Relaxed crystal structures

SrBeSi (P-6m2), relaxed in r2SCAN:
{"group": "P-6m2", "cell": {"a": 4.023, "c": 4.622}, "sites": [["Sr", "1a", 0, 0, 0], ["Be", "1d", "1/3", "2/3", 0.5], ["Si", "1f", "2/3", "1/3", 0.5]]}

KBeSi (P-6m2), relaxed in r2SCAN:
{"group": "P-6m2", "cell": {"a": 3.906, "c": 5.384}, "sites": [["K", "1a", 0, 0, 0], ["Be", "1d", "1/3", "2/3", 0.5], ["Si", "1f", "2/3", "1/3", 0.5]]}

SrBeGe (P4/nmm), relaxed in r2SCAN:
{"group": "P4/nmm", "origin": 2, "cell": {"a": 4.22, "c": 7.171}, "sites": [["Sr", "2c", 0.25, 0.25, 0.6878], ["Be", "2a", 0.75, 0.25, 0], ["Ge", "2c", 0.25, 0.25, 0.1816]]}

MgBeSi (P63/mmc), relaxed in r2SCAN:
{"group": "P6_3/mmc", "cell": {"a": 3.823, "c": 7.34}, "sites": [["Mg", "2a", 0, 0, 0], ["Be", "2c", "1/3", "2/3", 0.25], ["Si", "2d", "1/3", "2/3", 0.75]]}

ScBeGe (P63/mmc), relaxed in r2SCAN:
{"group": "P6_3/mmc", "cell": {"a": 3.797, "c": 7.486}, "sites": [["Sc", "2a", 0, 0, 0], ["Be", "2c", "1/3", "2/3", 0.25], ["Ge", "2d", "1/3", "2/3", 0.75]]}

LiPdBe (P4/nmm), relaxed in r2SCAN:
{"group": "P4/nmm", "origin": 2, "cell": {"a": 3.555, "c": 6.137}, "sites": [["Li", "2c", 0.25, 0.25, 0.6676], ["Be", "2a", 0.75, 0.25, 0], ["Pd", "2c", 0.25, 0.25, 0.2379]]}

LiPdBe (P4mm), relaxed in r2SCAN:
{"group": "P4mm", "cell": {"a": 2.803, "c": 9.954}, "sites": [["Be", "1a", 0, 0, 0], ["Pd", "1b", 0.5, 0.5, 0.1245], ["Be", "1a", 0, 0, 0.281], ["Pd", "1b", 0.5, 0.5, 0.4106], ["Li", "1a", 0, 0, 0.5912], ["Li", "1b", 0.5, 0.5, 0.8294]]}

LiPdBe (P4mm), relaxed in r2SCAN:
{"group": "P4mm", "cell": {"a": 2.818, "c": 20.282}, "sites": [["Be", "1a", 0, 0, 0], ["Pd", "1b", 0.5, 0.5, 0.0606], ["Be", "1a", 0, 0, 0.1308], ["Pd", "1b", 0.5, 0.5, 0.2003], ["Be", "1a", 0, 0, 0.2707], ["Pd", "1b", 0.5, 0.5, 0.339], ["Be", "1a", 0, 0, 0.4143], ["Pd", "1b", 0.5, 0.5, 0.4776], ["Li", "1a", 0, 0, 0.5648], ["Li", "1b", 0.5, 0.5, 0.6882], ["Li", "1a", 0, 0, 0.8063], ["Li", "1b", 0.5, 0.5, 0.9185]]}

LiPdBe (P4/nmm), relaxed in r2SCAN:
{"group": "P4/nmm", "origin": 2, "cell": {"a": 2.819, "c": 20.083}, "sites": [["Be", "2c", 0.25, 0.25, 0.0288], ["Pd", "2c", 0.25, 0.25, 0.9055], ["Be", "2c", 0.25, 0.25, 0.1702], ["Pd", "2c", 0.25, 0.25, 0.7655], ["Li", "2c", 0.25, 0.25, 0.3215], ["Li", "2c", 0.25, 0.25, 0.5582]]}

LiRhBe (P4/nmm), relaxed in r2SCAN:
{"group": "P4/nmm", "origin": 2, "cell": {"a": 2.794, "c": 19.456}, "sites": [["Be", "2c", 0.25, 0.25, 0.0293], ["Rh", "2c", 0.25, 0.25, 0.9065], ["Be", "2c", 0.25, 0.25, 0.166], ["Rh", "2c", 0.25, 0.25, 0.7636], ["Li", "2c", 0.25, 0.25, 0.3207], ["Li", "2c", 0.25, 0.25, 0.5609]]}

LiCuBe (P4/nmm), relaxed in r2SCAN:
{"group": "P4/nmm", "origin": 2, "cell": {"a": 2.683, "c": 20.317}, "sites": [["Be", "2c", 0.25, 0.25, 0.0293], ["Cu", "2c", 0.25, 0.25, 0.9075], ["Be", "2c", 0.25, 0.25, 0.1589], ["Cu", "2c", 0.25, 0.25, 0.7779], ["Li", "2c", 0.25, 0.25, 0.3138], ["Li", "2c", 0.25, 0.25, 0.5617]]}
